Relaxed surfaces of Zr3N4 (Pnma)

Miller indices refer to the conventional cell with roughly a = 9.8 Å, b = 3.3 Å, c = 10.8 Å. A slab's termination, or an adsorbate's site, needn't be the most stable one. Unless it was free, the lattice is the bulk crystal's, which may come from another functional.

A (100) slab (48 N and 36 Zr atoms), relaxed in r2SCAN with the first 32 atoms held:
84
Lattice="3.282 0 0 0 10.8171 0 0 0 44.7666" pbc="T T F"
Zr 0.821 3.817 17.297
N 2.462 2.327 17.363
N 0.821 7.736 17.606
Zr 2.462 9.226 17.673
N 0.821 10.621 18.531
N 0.821 5.109 18.925
Zr 2.462 6.42 18.886
Zr 2.462 1.351 19.257
N 2.462 8.378 19.875
N 0.821 2.439 19.993
Zr 0.821 9.466 20.611
N 2.462 5.708 20.943
Zr 0.821 4.397 20.982
N 2.462 0.196 21.338
Zr 0.821 1.592 22.195
N 2.462 3.081 22.262
N 0.821 8.49 22.505
Zr 2.462 7 22.571
N 0.821 5.605 23.429
N 0.821 0.299 23.824
Zr 2.462 9.806 23.785
Zr 2.462 4.058 24.156
N 2.462 7.848 24.774
N 0.821 2.969 24.891
Zr 0.821 6.759 25.509
N 2.462 10.518 25.842
Zr 0.821 1.012 25.88
N 2.462 5.212 26.236
Zr 0.821 3.817 27.094
N 2.462 2.327 27.16
N 0.821 7.736 27.403
Zr 2.462 9.226 27.47
N 2.462 2.529 7.605
Zr 0.821 3.561 8.107
N 0.821 5.676 8.405
N 0.821 10.733 9.055
Zr 2.462 1.134 9.256
Zr 2.462 6.519 9.259
N 0.821 2.726 10.027
N 2.462 8.235 10.345
Zr 0.821 9.495 10.703
N 2.462 5.562 11.069
Zr 0.821 4.3 11.42
N 2.462 0.241 11.548
Zr 0.821 1.471 12.367
N 2.462 3.042 12.507
Zr 2.462 7.075 12.651
N 0.821 8.525 12.757
N 0.821 5.581 13.556
N 0.821 0.321 14.04
Zr 2.462 9.79 14.003
Zr 2.462 4.066 14.396
N 2.462 7.838 14.954
N 0.821 2.995 15.142
Zr 0.821 6.769 15.687
N 2.462 10.516 16.048
Zr 0.821 1.018 16.094
N 2.462 5.221 16.427
N 0.821 10.63 28.34
N 0.821 5.107 28.719
Zr 2.462 6.427 28.673
Zr 2.462 1.361 29.08
N 2.462 8.404 29.624
N 0.821 2.43 29.813
Zr 0.821 9.475 30.371
N 2.462 5.729 30.727
Zr 0.821 4.382 30.764
N 2.462 0.172 31.21
N 2.462 3.117 32.01
Zr 0.821 1.666 32.116
N 0.821 8.451 32.259
Zr 2.462 6.88 32.4
N 0.821 5.65 33.219
Zr 2.462 9.709 33.347
N 0.821 0.153 33.698
Zr 2.462 4.086 34.063
N 0.821 2.826 34.422
N 2.462 8.135 34.74
Zr 0.821 1.11 35.507
Zr 0.821 6.542 35.51
N 2.462 5.325 35.711
N 2.462 0.268 36.361
Zr 2.462 8.969 36.659
N 0.821 7.937 37.162

A (100) slab (32 N and 24 Zr atoms), relaxed in r2SCAN+rVV10:
56
Lattice="3.2782 0 0 0 10.8067 0 0 0 34.8436" pbc="T T F"
N 2.459 2.503 7.578
Zr 0.82 3.535 8.084
N 0.82 5.65 8.368
N 0.82 10.696 9.017
Zr 2.459 1.109 9.227
Zr 2.459 6.496 9.219
N 0.82 2.695 10.002
N 2.459 8.198 10.329
Zr 0.82 9.469 10.671
N 2.459 5.535 11.023
Zr 0.82 4.283 11.387
N 2.459 0.217 11.51
Zr 0.82 1.459 12.323
N 2.459 3.021 12.469
Zr 2.459 7.063 12.592
N 0.82 8.508 12.712
N 0.82 5.552 13.501
Zr 2.459 9.776 13.947
N 0.82 0.315 13.996
Zr 2.459 4.045 14.353
N 2.459 7.82 14.882
N 0.82 2.976 15.106
Zr 0.82 6.744 15.603
N 2.459 10.502 15.99
Zr 0.82 1.002 16.061
N 2.459 5.203 16.372
Zr 0.82 3.794 17.247
N 2.459 2.307 17.345
N 0.82 7.71 17.499
Zr 2.459 9.198 17.597
N 0.82 10.606 18.472
Zr 2.459 6.406 18.783
N 0.82 5.099 18.854
Zr 2.459 1.341 19.241
N 2.459 8.379 19.738
N 0.82 2.416 19.961
Zr 0.82 9.448 20.49
N 2.459 5.718 20.848
Zr 0.82 4.373 20.897
N 2.459 0.149 21.343
N 2.459 3.105 22.132
Zr 0.82 1.659 22.252
N 0.82 8.424 22.375
Zr 2.459 6.862 22.52
N 0.82 5.62 23.334
Zr 2.459 9.687 23.457
N 0.82 0.132 23.821
Zr 2.459 4.065 24.172
N 0.82 2.795 24.515
N 2.459 8.098 24.842
Zr 0.82 1.093 25.624
Zr 0.82 6.512 25.616
N 2.459 5.293 25.827
N 2.459 0.247 26.475
Zr 2.459 8.938 26.76
N 0.82 7.906 27.266

A (101) slab (32 N and 24 Zr atoms), relaxed in r2SCAN+rVV10:
56
Lattice="3.2782 0 0 0 14.5521 0 0 0 30.1815" pbc="T T F"
N 2.459 11.695 7.623
Zr 0.82 10.654 8.442
Zr 2.459 13.604 8.41
N 2.459 8.999 8.852
N 2.459 1.154 8.986
N 2.459 6.068 9.264
Zr 0.82 7.475 9.268
N 0.82 13.349 9.539
Zr 2.459 4.198 10.094
Zr 0.82 1.07 10.286
N 0.82 10.822 10.513
N 0.82 3.164 10.751
N 0.82 7.925 11.274
Zr 2.459 9.823 11.314
Zr 0.82 12.75 11.647
N 2.459 14.46 11.623
N 2.459 4.884 12.038
Zr 2.459 6.948 12.392
N 2.459 11.672 12.448
Zr 0.82 3.913 12.94
N 2.459 8.978 13.393
N 0.82 1.856 13.468
Zr 2.459 0.533 13.599
N 0.82 6.467 13.929
N 0.82 13.455 14.159
Zr 2.459 11.893 14.481
N 2.459 3.838 14.729
Zr 0.82 8.734 14.682
Zr 2.459 5.818 15.499
N 0.82 10.714 15.453
Zr 0.82 2.659 15.7
N 2.459 1.097 16.022
N 2.459 8.085 16.253
Zr 0.82 14.019 16.582
N 2.459 12.697 16.714
N 0.82 5.574 16.788
Zr 2.459 10.639 17.242
N 0.82 2.88 17.733
Zr 0.82 7.604 17.79
N 0.82 9.668 18.143
Zr 2.459 1.802 18.534
N 0.82 0.092 18.558
Zr 0.82 4.729 18.868
N 2.459 6.627 18.907
N 2.459 11.389 19.43
N 2.459 3.73 19.669
Zr 2.459 13.483 19.895
Zr 0.82 10.354 20.087
N 2.459 1.203 20.643
Zr 2.459 7.077 20.913
N 0.82 8.484 20.918
N 0.82 13.398 21.196
N 0.82 5.553 21.329
Zr 2.459 3.898 21.74
Zr 0.82 0.948 21.771
N 0.82 2.857 22.559

A (111) slab (64 N and 48 Zr atoms), relaxed in r2SCAN+rVV10 with the first 44 atoms held:
112
Lattice="10.2822 0 0 1.0452 11.2445 0 0 0 28.305" pbc="T T F"
N 2.171 1.787 11.847
N 2.448 7.432 11.767
Zr 6.394 9.538 11.954
Zr 4.244 6.33 12.079
N 1.588 10.286 12.287
N 6.206 5.046 12.397
Zr 0.73 5.857 12.513
N 9.455 1.708 12.574
N 10.064 7.819 12.745
Zr 8.507 3.671 12.806
N 3.031 4.481 12.922
N 8.694 10.486 13.032
Zr 4.993 3.198 13.24
Zr 3.888 11.234 13.364
N 7.066 7.741 13.472
N 6.789 2.095 13.552
N 10.449 4.172 13.63
Zr 1.881 8.436 13.657
Zr 1.692 2.782 13.765
N 5.83 10.372 13.796
Zr 9.612 0.16 13.983
N 4.4 6.893 14.095
N 3.792 1.776 14.21
Zr 8.862 8.509 14.322
Zr 6.499 5.887 14.54
N 3.407 9.541 14.509
Zr 6.311 0.233 14.648
N 8.025 4.497 14.675
N 1.126 0.928 14.833
N 1.402 6.573 14.753
Zr 5.349 8.679 14.941
Zr 3.198 5.471 15.065
N 10.825 9.428 15.273
N 5.161 4.187 15.383
Zr 9.967 4.998 15.499
N 8.41 0.85 15.56
N 9.019 6.961 15.731
Zr 7.462 2.812 15.792
N 1.986 3.623 15.908
N 7.649 9.627 16.018
Zr 3.948 2.339 16.226
Zr 2.843 10.376 16.351
N 5.744 1.237 16.538
N 6.021 6.882 16.458
N 9.021 9.469 7.785
Zr 4.275 9.901 7.98
N 6.014 8.801 8.134
N 4.45 0.192 8.459
N 10.346 6.104 8.509
Zr 10.743 10.314 8.649
Zr 9.005 7.646 8.781
Zr 7.308 10.222 8.842
N 3.412 8.198 8.914
Zr 5.316 7.115 9.249
N 2.511 10.891 9.231
N 7.204 5.966 9.521
Zr 1.85 6.781 9.487
N 0.809 2.884 9.721
N 10.889 8.573 9.73
Zr 9.777 4.502 9.787
N 4.093 5.399 10.001
N 8.805 0.044 10.137
Zr 4.054 0.824 10.376
Zr 6.175 4.22 10.408
N 8.076 8.624 10.505
N 7.849 3.028 10.64
N 1.283 5.216 10.681
Zr 2.834 9.384 10.738
N 6.939 11.204 10.746
Zr 0.423 1.243 10.829
Zr 2.652 3.69 10.784
N 4.758 2.732 11.065
N 5.485 7.741 11.148
Zr 7.437 1.17 11.536
Zr 9.843 9.433 11.468
N 4.477 10.396 11.497
N 9.126 5.353 11.65
Zr 7.631 6.78 11.566
Zr 0.561 1.889 16.739
N 9.348 3.316 16.655
Zr 0.755 7.499 16.769
N 4.76 9.518 16.808
Zr 9.677 10.481 16.837
N 2.707 0.928 17.157
N 3.434 5.936 17.24
Zr 5.54 4.979 17.521
Zr 7.769 7.426 17.476
N 6.909 3.452 17.624
N 2.298 8.709 17.559
Zr 6.403 10.529 17.567
N 10.625 5.641 17.665
N 0.116 0.045 17.8
Zr 2.017 4.449 17.897
Zr 4.138 7.845 17.929
N 9.669 8.625 18.168
N 4.098 3.27 18.304
Zr 8.697 4.167 18.518
N 7.585 0.096 18.575
N 7.383 5.784 18.584
Zr 6.342 1.888 18.818
N 0.988 2.703 18.784
Zr 2.876 1.554 19.056
N 6.726 9.022 19.073
N 4.78 0.471 19.391
Zr 9.469 1.023 19.524
Zr 1.929 9.691 19.463
Zr 8.776 9.599 19.656
N 8.128 2.565 19.796
N 3.742 8.477 19.846
N 3.223 11.112 20.171
Zr 4.962 10.012 20.325
N 10.498 10.445 20.52

A (001) slab (16 N and 12 Zr atoms), relaxed in r2SCAN+rVV10:
28
Lattice="3.2782 0 0 0 9.7456 0 0 0 25.2896" pbc="T T F"
N 2.459 4.649 7.585
N 0.82 7.621 7.917
Zr 0.82 5.671 8.419
Zr 2.459 2.881 8.575
Zr 2.459 8.425 8.979
N 2.459 0.895 9.306
N 0.82 3.44 9.737
N 2.459 6.302 10.187
N 0.82 8.738 10.437
Zr 0.82 0.993 10.784
Zr 2.459 4.308 11.363
Zr 0.82 7.128 11.639
N 2.459 2.255 12.09
N 0.82 4.914 12.394
N 0.82 0.041 12.895
N 2.459 7.128 13.2
Zr 0.82 2.255 13.651
Zr 2.459 9.181 13.927
Zr 0.82 5.866 14.505
N 0.82 3.865 14.853
N 2.459 1.429 15.103
N 0.82 8.313 15.553
N 2.459 5.767 15.984
Zr 2.459 3.552 16.311
Zr 2.459 7.754 16.715
Zr 0.82 0.798 16.87
N 0.82 2.748 17.373
N 2.459 9.522 17.704

A (100) slab (48 N and 36 Zr atoms), relaxed in r2SCAN+rVV10 with the first 32 atoms held:
84
Lattice="3.2782 0 0 0 10.8067 0 0 0 44.5892" pbc="T T F"
Zr 0.82 3.804 17.246
N 2.459 2.318 17.292
N 0.82 7.721 17.552
Zr 2.459 9.208 17.598
N 0.82 10.608 18.459
Zr 2.459 6.413 18.812
N 0.82 5.103 18.855
Zr 2.459 1.344 19.187
N 2.459 8.364 19.813
N 0.82 2.443 19.904
Zr 0.82 9.462 20.529
Zr 0.82 4.393 20.904
N 2.459 5.704 20.861
N 2.459 0.199 21.258
Zr 0.82 1.599 22.118
N 2.459 3.086 22.165
N 0.82 8.489 22.424
Zr 2.459 7.002 22.471
N 0.82 5.602 23.331
N 0.82 0.301 23.728
Zr 2.459 9.797 23.685
Zr 2.459 4.059 24.06
N 2.459 7.847 24.686
N 0.82 2.96 24.777
Zr 0.82 6.748 25.402
N 2.459 10.506 25.734
Zr 0.82 1.01 25.777
N 2.459 5.205 26.131
N 2.459 2.318 27.038
Zr 0.82 3.804 26.991
N 0.82 7.721 27.297
Zr 2.459 9.208 27.344
N 2.459 2.515 7.579
Zr 0.82 3.549 8.083
N 0.82 5.664 8.381
N 0.82 10.708 9.025
Zr 2.459 1.122 9.231
Zr 2.459 6.516 9.228
N 0.82 2.71 10
N 2.459 8.216 10.34
Zr 0.82 9.486 10.684
N 2.459 5.554 11.03
Zr 0.82 4.297 11.38
N 2.459 0.236 11.516
Zr 0.82 1.48 12.333
N 2.459 3.042 12.463
Zr 2.459 7.07 12.604
N 0.82 8.519 12.728
N 0.82 5.578 13.508
N 0.82 0.322 13.995
Zr 2.459 9.781 13.953
Zr 2.459 4.063 14.351
N 2.459 7.837 14.918
N 0.82 2.988 15.082
Zr 0.82 6.758 15.631
Zr 0.82 1.016 16.041
N 2.459 10.504 15.992
N 2.459 5.214 16.374
N 0.82 10.618 28.215
Zr 2.459 6.42 28.548
N 0.82 5.101 28.598
Zr 2.459 1.354 28.958
N 2.459 8.391 29.507
N 0.82 2.434 29.671
Zr 0.82 9.467 30.238
Zr 0.82 4.378 30.636
N 2.459 5.726 30.594
N 2.459 0.175 31.081
N 2.459 3.116 31.861
Zr 0.82 1.666 31.985
N 0.82 8.445 32.126
Zr 2.459 6.883 32.257
N 0.82 5.639 33.073
Zr 2.459 9.701 33.209
N 0.82 0.151 33.559
Zr 2.459 4.083 33.905
N 0.82 2.812 34.249
N 2.459 8.113 34.589
Zr 0.82 1.112 35.361
Zr 0.82 6.526 35.358
N 2.459 5.305 35.564
N 2.459 0.26 36.208
Zr 2.459 8.952 36.506
N 0.82 7.919 37.01
